Relaxed point defects in LaScSe3 (Pnma)

Each is one defect in a periodic cell, named by the atoms that it adds and removes. Nearby atoms may have rearranged, and its site needn't be the most stable one. Unless it was free, the lattice is the bulk crystal's, which may come from another functional.

Sc in place of one Se atom (La12Sc13Se35, charge +5), relaxed in r2SCAN+rVV10:
60
Lattice="-7.5392 0 6.7754 0 -10.0136 6.7754 7.5392 10.0136 6.7754" pbc="T T T"
Sc -0.05 -0.01 3.395
Se 0.299 -2.483 4.232
Se 2.351 0.517 4.601
Se 2.351 4.542 4.606
Se -1.408 -5.557 5.597
Se -1.492 0.728 5.7
Se -3.433 -2.559 5.89
La 1.049 2.522 6.297
La 0.618 -7.526 6.506
Sc -3.918 -0.233 6.565
Sc 3.742 -0.1 6.871
Sc 3.778 5.096 6.884
La -0.666 -2.69 7.017
Se 3.706 2.481 7.474
Sc -2.012 2.507 7.687
Se 1.396 -0.698 7.945
Se -6.173 -0.446 7.924
Se 1.429 -4.605 7.967
Se 1.374 5.59 7.952
Se -2.658 0.181 8.91
Se -2.406 -4.394 9.024
Se 5.155 5.65 9.041
Se 5.155 9.459 9.014
Se 0.001 2.498 9.247
Se -0.16 -7.523 9.401
La -4.55 -2.337 9.787
La 2.94 7.528 9.87
La 2.96 -2.624 9.969
Sc 7.527 5.022 10.148
Sc -0.048 -5.047 10.159
Sc 0.062 -0.001 10.16
Sc 0.02 5.02 10.191
La -3.033 -7.535 10.255
La 4.489 2.556 10.443
Se 0.092 -2.518 10.851
Se 0.122 7.512 10.904
La -2.968 2.512 11.075
Se -5.218 -9.362 11.335
Se 2.356 0.56 11.308
Se -5.196 -5.737 11.367
Se 2.325 4.448 11.354
Se 6.102 0.592 12.327
Se -1.296 0.486 12.426
Se -1.49 -5.727 12.459
Se -3.366 -2.444 12.52
Se -1.315 4.525 12.453
Se 3.996 -2.494 12.732
Sc -3.904 -4.735 13.323
La 0.809 2.495 13.361
Sc 3.774 -0.009 13.525
Sc 3.737 4.998 13.577
La -0.632 -2.406 13.764
La -0.758 7.534 13.786
Se 3.623 2.509 14.254
Se 1.435 -0.508 14.755
Se 1.442 5.669 14.787
Se -2.642 -5.17 15.679
Se -2.395 -0.773 15.75
Se -0.306 2.523 16.101
Sc -0.068 0.026 16.897

Sc in place of one Se atom (La12Sc13Se35, charge -1, atomic moments summing to 1.3 μB), loosely relaxed in r2SCAN+rVV10:
60
Lattice="-7.5392 0 6.7754 0 -10.0136 6.7754 7.5392 10.0136 6.7754" pbc="T T T"
Sc -0.044 0.051 3.448
Se 0.225 -2.475 4.261
Se 2.356 0.545 4.601
Se 2.367 4.447 4.578
Se -1.396 -5.601 5.625
Se -1.43 0.674 5.684
Se -3.516 -2.504 5.885
La 0.936 2.496 6.458
Sc -3.907 -0.045 6.659
Sc -3.792 -4.969 6.8
Sc 3.787 5.043 6.796
La -0.795 -2.519 7.058
La 6.733 7.612 7.055
Sc -2.307 2.55 7.558
Se 3.638 2.499 7.638
Se 1.347 -4.511 7.947
Se 1.383 5.575 7.944
Se 1.408 -0.677 7.976
Se -6.174 -0.471 7.956
Se -2.44 -0.322 8.908
Se -2.415 -4.307 9.014
Se 5.135 5.671 9.008
Se 5.106 9.451 9.013
Se -0.306 -7.504 9.274
Se -0.194 2.465 9.289
La 2.968 -2.668 9.882
La -4.588 -2.35 9.862
La 2.909 7.529 9.89
Sc -0.056 4.976 10.135
Sc -0.058 -5.057 10.202
Sc -0.002 -0.042 10.172
Sc 7.491 5.04 10.151
La -3.047 -7.578 10.465
La 4.507 2.539 10.497
La -2.98 2.473 10.701
Se 0.116 7.503 10.946
Se 0.219 -2.542 11.037
Se -5.238 -5.64 11.237
Se -5.26 -9.451 11.274
Se 2.345 0.61 11.346
Se 2.34 4.462 11.349
Se -1.44 -5.684 12.405
Se -1.358 0.522 12.437
Se 6.14 0.63 12.396
Se -1.367 4.464 12.421
Se -3.509 -2.51 12.653
Se 3.99 -2.48 12.683
La -6.667 -7.508 13.309
La 0.783 2.503 13.26
Sc -3.932 -4.968 13.385
Sc -3.766 -0.04 13.58
Sc 3.735 0.023 13.572
La -0.817 -2.553 13.868
Se 3.5 2.543 14.403
Se 1.355 -0.614 14.709
Se 1.383 5.706 14.739
Se -2.468 -4.769 15.661
Se -2.429 -0.712 15.791
Se -0.331 2.523 16.043
Sc -0.077 0.016 16.911

Sc in place of one Se atom (La12Sc13Se35, charge -3), loosely relaxed in r2SCAN+rVV10:
60
Lattice="-7.5392 0 6.7754 0 -10.0136 6.7754 7.5392 10.0136 6.7754" pbc="T T T"
Sc -0.054 0.014 3.102
Se 0.283 -2.493 4.177
Se 2.372 4.27 4.56
Sc 1.706 -0.667 5.404
Se -1.377 -5.572 5.608
Se -1.154 0.541 5.557
Se -3.592 -2.501 5.993
Sc -3.656 0.061 6.743
La 0.791 2.626 6.695
Sc 3.758 5.007 6.751
La -0.848 -2.62 7.018
Sc 3.933 0.161 7.026
La 6.718 7.486 7.062
Se -3.931 2.555 7.621
Se -6.116 -0.577 7.781
Se 3.537 2.602 7.777
Se 1.365 5.608 7.94
Se 1.441 -4.382 7.961
Se 1.407 -0.55 7.984
Se -2.32 -4.486 8.992
Se -2.402 -0.605 9.02
Se 5.178 5.629 8.987
Se 5.106 9.362 8.983
Se -0.216 -7.482 9.213
Se -0.426 2.493 9.415
La -4.602 -2.612 9.527
La 2.977 -2.456 9.872
La 2.959 7.433 9.911
Sc -0.084 4.991 10.141
Sc 0.041 -5.006 10.171
Sc -0.017 -0.007 10.199
La -2.916 -7.462 10.449
La 4.62 2.498 10.519
La -3.216 2.092 10.589
Se 0.251 -2.52 11.03
Se 0.252 7.48 11.066
Se -5.068 -9.404 11.303
Se -5.146 -5.574 11.289
Se 2.369 0.602 11.35
Se 2.376 4.404 11.277
Se -1.493 4.334 12.323
Se -1.408 -5.573 12.367
Se 6.181 0.602 12.436
Se -1.339 0.539 12.457
Se -3.653 -2.294 12.565
Se 4.003 -2.523 12.653
La -6.68 -7.484 13.222
La 0.789 2.536 13.259
Sc -3.786 -4.892 13.484
Sc 3.756 -0.023 13.542
Sc 3.759 4.968 13.548
La -0.861 -2.428 13.782
Se 3.533 2.473 14.423
Se 1.312 5.47 14.601
Se 1.413 -0.658 14.747
Se -2.377 -4.289 15.688
Se -2.306 -0.587 15.927
Se -0.2 2.477 16.113
Sc -0.006 5.031 16.905
Sc 0.061 -0.017 16.986

Sc in place of one Se atom (La12Sc13Se35, charge +2, atomic moments summing to 0.6 μB), loosely relaxed in r2SCAN+rVV10:
60
Lattice="-7.5392 0 6.7754 0 -10.0136 6.7754 7.5392 10.0136 6.7754" pbc="T T T"
Sc -0.046 0.01 3.396
Se 0.249 -2.474 4.248
Se 2.367 0.529 4.577
Se 2.382 4.483 4.561
Se -1.375 -5.586 5.62
Se -1.431 0.668 5.68
Se -3.505 -2.529 5.897
La 1.002 2.517 6.369
Sc -3.909 -0.108 6.641
Sc -3.771 -5.008 6.785
Sc 3.793 5.065 6.817
La -0.763 -2.52 7.047
Sc -2.226 2.527 7.588
Se 3.664 2.491 7.559
Se 1.38 -4.525 7.941
Se 1.403 5.565 7.941
Se 1.428 -0.668 7.973
Se -6.168 -0.465 7.953
Se -2.451 -0.259 8.903
Se -2.384 -4.356 9.01
Se 5.154 5.646 9.001
Se 5.15 9.445 9.005
Se -0.233 -7.51 9.337
Se -0.168 2.48 9.264
La -4.56 -2.399 9.838
La 2.995 -2.633 9.908
La 2.945 7.527 9.883
Sc 7.508 5.033 10.149
Sc -0.038 -5.032 10.155
Sc 0.02 -0.043 10.177
Sc -0.008 5.009 10.167
La -3.042 -7.529 10.394
La 4.531 2.546 10.458
La -2.97 2.487 10.819
Se 0.142 7.51 10.928
Se 0.212 -2.537 10.99
Se -5.22 -9.411 11.288
Se -5.214 -5.652 11.279
Se 2.37 0.602 11.327
Se 2.35 4.44 11.346
Se -1.426 -5.674 12.423
Se -1.328 0.513 12.427
Se 6.151 0.622 12.369
Se -1.328 4.476 12.429
Se -3.459 -2.485 12.61
Se 4.014 -2.488 12.698
La -6.726 -7.504 13.3
La 0.802 2.491 13.302
Sc -3.902 -4.899 13.381
Sc 3.774 0.019 13.534
Sc -3.76 -0.065 13.602
La -0.745 -2.522 13.847
La -0.762 7.55 13.795
Se 3.556 2.518 14.373
Se 1.401 -0.585 14.717
Se 1.412 5.663 14.744
Se -2.463 -4.792 15.665
Se -2.4 -0.7 15.774
Se -0.29 2.524 16.061
Sc -0.047 0.031 16.901

Sc in place of one Se atom (La12Sc13Se35, charge +4, atomic moments summing to 0.5 μB), loosely relaxed in r2SCAN+rVV10:
60
Lattice="-7.5392 0 6.7754 0 -10.0136 6.7754 7.5392 10.0136 6.7754" pbc="T T T"
Sc -0.062 0.014 3.395
Se 0.262 -2.465 4.242
Se 2.332 0.548 4.611
Se 2.334 4.485 4.604
Se -1.414 -5.553 5.61
Se -1.48 0.709 5.693
Se -3.499 -2.513 5.931
La 1.021 2.517 6.406
La 0.701 -7.508 6.492
Sc -3.954 -0.14 6.614
Sc 3.73 -0.105 6.862
Sc 3.766 5.099 6.861
La -0.733 -2.612 7.025
Se 3.71 2.483 7.494
Sc -2.157 2.497 7.596
Se -6.204 -0.443 7.937
Se 1.375 -4.565 7.959
Se 1.381 -0.684 7.972
Se 1.368 5.556 7.958
Se -2.586 0.017 8.928
Se -2.415 -4.362 9.025
Se 5.127 5.664 9.031
Se 5.131 9.459 9.017
Se -0.228 -7.517 9.346
Se -0.158 2.482 9.299
La -4.573 -2.344 9.802
La 2.922 7.536 9.898
La 2.953 -2.658 9.953
Sc 7.491 5.044 10.142
Sc -0.068 -5.058 10.159
Sc 0.027 -0.032 10.191
Sc -0.012 5.009 10.191
La -3.067 -7.54 10.298
La 4.485 2.555 10.469
Se 0.12 -2.544 10.93
Se 0.091 7.509 10.893
La -2.962 2.492 11.016
Se -5.247 -9.398 11.302
Se -5.229 -5.682 11.299
Se 2.334 0.592 11.328
Se 2.318 4.457 11.354
Se -1.496 -5.734 12.45
Se 6.104 0.606 12.355
Se -1.329 0.476 12.457
Se -1.339 4.508 12.458
Se -3.434 -2.491 12.571
Se 3.978 -2.484 12.718
Sc -3.955 -4.828 13.349
La 0.79 2.497 13.354
Sc 3.744 0.006 13.536
Sc 3.731 5.016 13.575
La -0.712 -2.475 13.828
La -0.787 7.55 13.782
Se 3.582 2.522 14.289
Se 1.393 -0.552 14.739
Se 1.408 5.68 14.768
Se -2.592 -5.028 15.675
Se -2.433 -0.753 15.772
Se -0.325 2.531 16.095
Sc -0.089 0.032 16.897
